Relaxed surfaces of Ca3AgSn3 (Imm2)

Miller indices refer to the conventional cell with roughly a = 4.5 Å, b = 4.8 Å, c = 19.8 Å. A slab's termination, or an adsorbate's site, needn't be the most stable one. Unless it was free, the lattice is the bulk crystal's, which may come from another functional.

A (110) slab (8 Ag, 24 Ca and 24 Sn atoms), relaxed in r2SCAN:
56
Lattice="6.435 0 0 0 19.8491 0 0 0 27.8758" pbc="T T F"
Sn 0.794 1.482 7.533
Ca 4.15 0.13 7.912
Ag 1.308 18.738 7.958
Sn 3.009 16.893 8.895
Ca 2.932 13.674 9.005
Sn 6.033 12.916 9.134
Sn 2.464 2.976 9.249
Ca 5.672 3.781 9.205
Ca 2.197 6.293 9.214
Ca 6.211 16.224 9.269
Sn 5.227 7.076 9.632
Sn 1.357 11.187 10.476
Ca 4.533 10.13 10.593
Ag 4.385 18.487 10.7
Ca 1.122 0.036 10.896
Sn 4.322 1.312 10.9
Ag 0.954 8.527 10.872
Sn 3.128 7.049 12.104
Sn 3.058 12.938 12.195
Ca 6.268 13.69 12.273
Ca 2.843 16.297 12.287
Sn 6.125 2.981 12.399
Sn 6.041 17.066 12.383
Ca 2.918 3.75 12.462
Ca 6.342 6.189 12.503
Ag 4.701 8.521 13.803
Ca 1.501 9.91 13.814
Sn 4.689 11.182 13.798
Sn 1.294 1.257 14.078
Ag 1.282 18.446 14.073
Ca 4.482 19.835 14.061
Ca 3.065 13.675 15.414
Ca 6.076 16.114 15.372
Sn 6.377 7.142 15.493
Sn 6.293 12.906 15.477
Ca 6.151 3.765 15.603
Ca 3.141 6.372 15.589
Sn 2.925 3.013 15.681
Sn 2.855 16.973 15.772
Ca 4.861 9.961 16.98
Sn 1.661 11.237 16.976
Ag 5.029 18.451 17.003
Ag 1.598 8.562 17.176
Ca 1.45 0.206 17.283
Sn 4.626 1.262 17.4
Sn 0.756 17.001 18.244
Ca 6.207 6.3 18.607
Sn 3.519 12.9 18.627
Sn 6.385 2.992 18.741
Ca 0.312 13.705 18.67
Ca 3.786 16.218 18.662
Ca 3.051 3.75 18.871
Sn 2.974 6.969 18.981
Ag 4.675 8.814 19.917
Ca 1.833 10.054 19.964
Sn 5.189 11.407 20.343
